Relaxed structures from a DFT study of an O vacancy near the interface of Si4O5N2 on Si(001)

They can include metastable forms and reference structures, such as a clean host or a free molecule. Learned potentials proposed many of the starting structures, and made any amorphous part.

A reaction's end (H8N22O54Si154), relaxed in HSE06:
238
Lattice="11.5491 0 0 0 11.5491 0 -0.5436 -0.5228 28.8671" pbc="T T T"
O 10.958 7.454 0.188
O 0.416 11.394 0.34
O 3.324 11.362 0.337
Si 10.327 11.464 0.534
Si 2.215 3.643 0.641
O 5.182 6.102 0.613
Si 4.966 11.318 0.63
Si 9.348 3.941 0.654
Si 4.604 7.613 0.654
Si 5.233 3.379 0.878
Si 9.51 7.537 1.024
Si 2.303 7.642 1.032
Si 1.872 11.399 1.139
Si 9.584 1.844 1.83
O 5.601 8.151 1.821
Si 1.801 5.581 2.035
Si 9.566 9.645 2.005
Si 5.498 1.519 2.141
Si 5.49 5.329 2.068
Si 1.852 1.89 2.215
Si 9.387 5.614 2.28
Si 5.553 9.728 2.299
Si 1.832 9.468 2.394
Si 7.598 1.757 3.271
Si 11.374 1.888 3.418
Si 7.624 9.696 3.416
Si 3.651 5.602 3.517
Si 11.419 5.601 3.452
Si 7.397 5.666 3.457
Si 11.356 9.485 3.535
Si 3.701 1.762 3.627
Si 3.704 9.593 3.745
Si 7.5 3.68 4.739
Si 7.497 7.655 4.735
Si 11.372 -0.074 4.79
Si 7.586 -0.027 4.833
Si 11.362 7.527 4.833
Si 3.703 3.715 4.916
Si 11.383 3.727 4.865
Si 3.698 7.542 4.886
Si 3.641 -0.072 5.047
Si 9.408 7.542 6.15
Si 5.654 -0.113 6.22
Si 9.482 -0.099 6.196
Si 1.748 3.688 6.237
Si 5.644 3.678 6.217
Si 9.415 3.705 6.165
Si 1.736 7.543 6.197
Si 5.635 7.566 6.198
Si 1.669 -0.111 6.253
Si 9.411 5.627 7.543
Si 1.7 9.476 7.536
Si 9.437 9.481 7.514
Si 1.714 1.777 7.606
Si 5.617 1.765 7.591
Si 9.448 1.791 7.572
Si 1.737 5.627 7.576
Si 5.641 5.625 7.552
Si 5.604 9.487 7.553
Si 3.665 1.722 8.908
Si 7.526 1.733 8.938
Si 3.687 5.612 8.908
Si 7.522 5.607 8.948
Si 11.345 5.611 8.922
Si 3.635 9.474 8.866
Si 7.525 9.47 8.907
Si 11.348 9.466 8.902
Si 11.356 1.756 8.954
Si 3.661 3.643 10.231
Si 3.639 7.569 10.244
Si 7.502 3.65 10.266
Si -0.19 3.668 10.283
Si -0.19 7.56 10.266
Si 7.511 7.555 10.275
Si 3.637 11.347 10.274
Si -0.191 11.358 10.307
Si 7.504 11.359 10.316
Si 1.758 3.606 11.612
Si 5.562 3.624 11.596
Si 9.419 3.594 11.6
Si 1.728 7.512 11.647
Si 5.556 7.611 11.6
Si 9.443 7.562 11.618
Si 5.537 11.331 11.649
Si 9.436 -0.207 11.672
Si 1.743 11.32 11.679
Si 5.484 5.623 12.805
Si 9.456 5.56 12.819
Si 1.735 5.524 12.937
Si 1.728 1.698 13.032
Si 5.516 1.701 12.987
Si 9.42 1.704 13.035
Si 1.77 9.401 13.081
Si 9.42 9.438 13.069
Si 5.579 9.464 13.104
Si 7.462 5.681 13.978
Si -0.232 5.348 14.214
Si 7.435 1.652 14.326
Si 3.662 5.589 14.293
Si -0.197 1.626 14.404
Si 3.638 1.731 14.426
Si -0.189 9.333 14.402
Si 3.677 9.382 14.528
Si 7.519 9.55 14.502
Si 7.293 3.774 15.238
Si -0.176 7.252 15.512
Si 7.442 7.432 15.518
Si 3.568 3.719 15.73
Si 3.683 -0.178 15.822
Si -0.294 3.514 15.796
Si -0.206 11.244 15.79
Si 3.687 7.377 15.858
Si 7.557 -0.061 16.008
Si 9.379 6.865 16.65
Si 9.024 3.699 16.706
Si 5.591 4.341 16.755
Si 5.729 6.683 16.926
Si 1.637 6.766 16.915
Si 1.703 0.082 17.055
H 1.684 1.58 17.066
Si 1.655 4.256 17.058
Si 5.528 -0.113 17.314
Si 9.605 -0.087 17.393
N 9.239 5.248 17.394
O 8.242 2.586 17.707
N 9.563 7.494 18.236
O 1.369 7.723 18.226
O 5.317 10.046 18.215
O 9.262 10.124 18.236
O 6.022 3.848 18.294
N 5.596 1.254 18.447
O 1.894 3.561 18.538
O 6.229 6.809 18.488
O 10.192 0.951 18.556
Si 6.861 2.491 18.582
Si 9.621 5.923 18.905
Si 9.188 8.822 19.17
Si 1.802 -0.191 19.405
O 11.071 5.439 19.456
O 3.424 8.567 19.553
Si 4.401 9.864 19.567
N 3.517 -0.195 19.66
Si 1.823 8.252 19.678
Si 4.492 1.235 19.817
Si 7.072 6.966 19.868
N 7.657 8.602 19.899
N 0.996 1.335 20.007
Si 1.851 2.919 20.032
Si 10.82 1.102 20.064
O 7.401 2.262 20.081
N 8.458 5.874 20.143
N 1.172 9.837 20.073
O 10.258 8.787 20.373
N 3.426 2.441 20.584
O 1.391 6.98 20.667
O 7.527 -0.347 20.773
Si 0.414 5.637 20.803
O 5.375 9.673 20.84
O 10.573 -0.267 20.881
O 1.236 4.188 20.945
H 6.099 6.746 20.94
O 10.142 2.278 20.953
Si 6.989 9.692 21.017
Si -0.261 9.833 21.052
Si 7.05 1.145 21.221
N 5.369 1.151 21.341
Si 9.033 5.603 21.747
N 10.766 5.877 22.049
Si 3.921 1.631 22.114
H 3.004 0.5 22.249
O 8.74 4.084 22.235
Si 9.286 2.567 22.314
H -0.091 9.278 22.376
H 0.951 0.645 22.461
O 7.98 1.607 22.463
O 7.384 9.221 22.526
O 8.093 6.627 22.587
O 0.832 -0.204 22.889
Si 7.268 7.81 23.307
O 5.678 7.463 23.373
O 4.039 2.181 23.649
O 10.229 2.311 23.606
Si 11.008 6.196 23.737
H 1.304 4.742 23.798
O 10.894 7.774 24.143
N 0.901 5.489 24.343
O 3.294 8.17 24.307
H 7.156 4.434 24.415
Si 1.154 -0.289 24.482
O 9.685 5.595 24.469
O 2.693 0.118 24.698
Si 4.759 7.58 24.697
N 7.873 7.823 24.913
Si 3.759 1.277 25.01
N 0.939 9.648 25.026
Si 10.488 1.8 25.122
O 0.209 0.807 25.205
N 7.183 5.035 25.223
Si 8.45 6.178 25.339
Si 10.982 8.883 25.329
O 4.676 6.111 25.409
O 9.846 10.029 25.401
O 5.107 0.537 25.482
Si 2.248 8.638 25.471
O 9.208 1.011 25.705
N 5.418 8.703 25.821
O 10.776 3.075 26.05
Si 1.397 5.684 25.989
Si 7.097 8.912 26.032
O 1.802 7.236 26.142
N 7.32 10.631 26.054
O 3.14 2.203 26.162
Si 5.815 5.248 26.215
Si 8.948 -0.476 26.278
O 2.567 4.687 26.497
O 3.001 9.48 26.612
Si 6.023 0.027 26.727
O 10.946 8.112 26.754
N 5.189 3.794 26.877
N 8.953 6.3 26.954
Si 3.484 3.486 27.095
N 0.065 5.434 27.054
Si 4.481 9.189 27.164
Si -0.387 3.816 27.421
Si 10.529 6.701 27.449
O 6.573 1.368 27.454
O 6.368 6.145 27.455
O 7.499 8.482 27.551
N 5.124 10.621 27.887
O 9.272 11.014 27.865
Si 6.152 2.851 28.004
Si 7.7 6.91 27.961
O 0.787 2.973 28.139
O 4.365 7.982 28.219
O 7.526 3.534 28.51
O 10.013 3.809 28.528
H 1.267 7.359 28.534
N 3.237 3.107 28.78
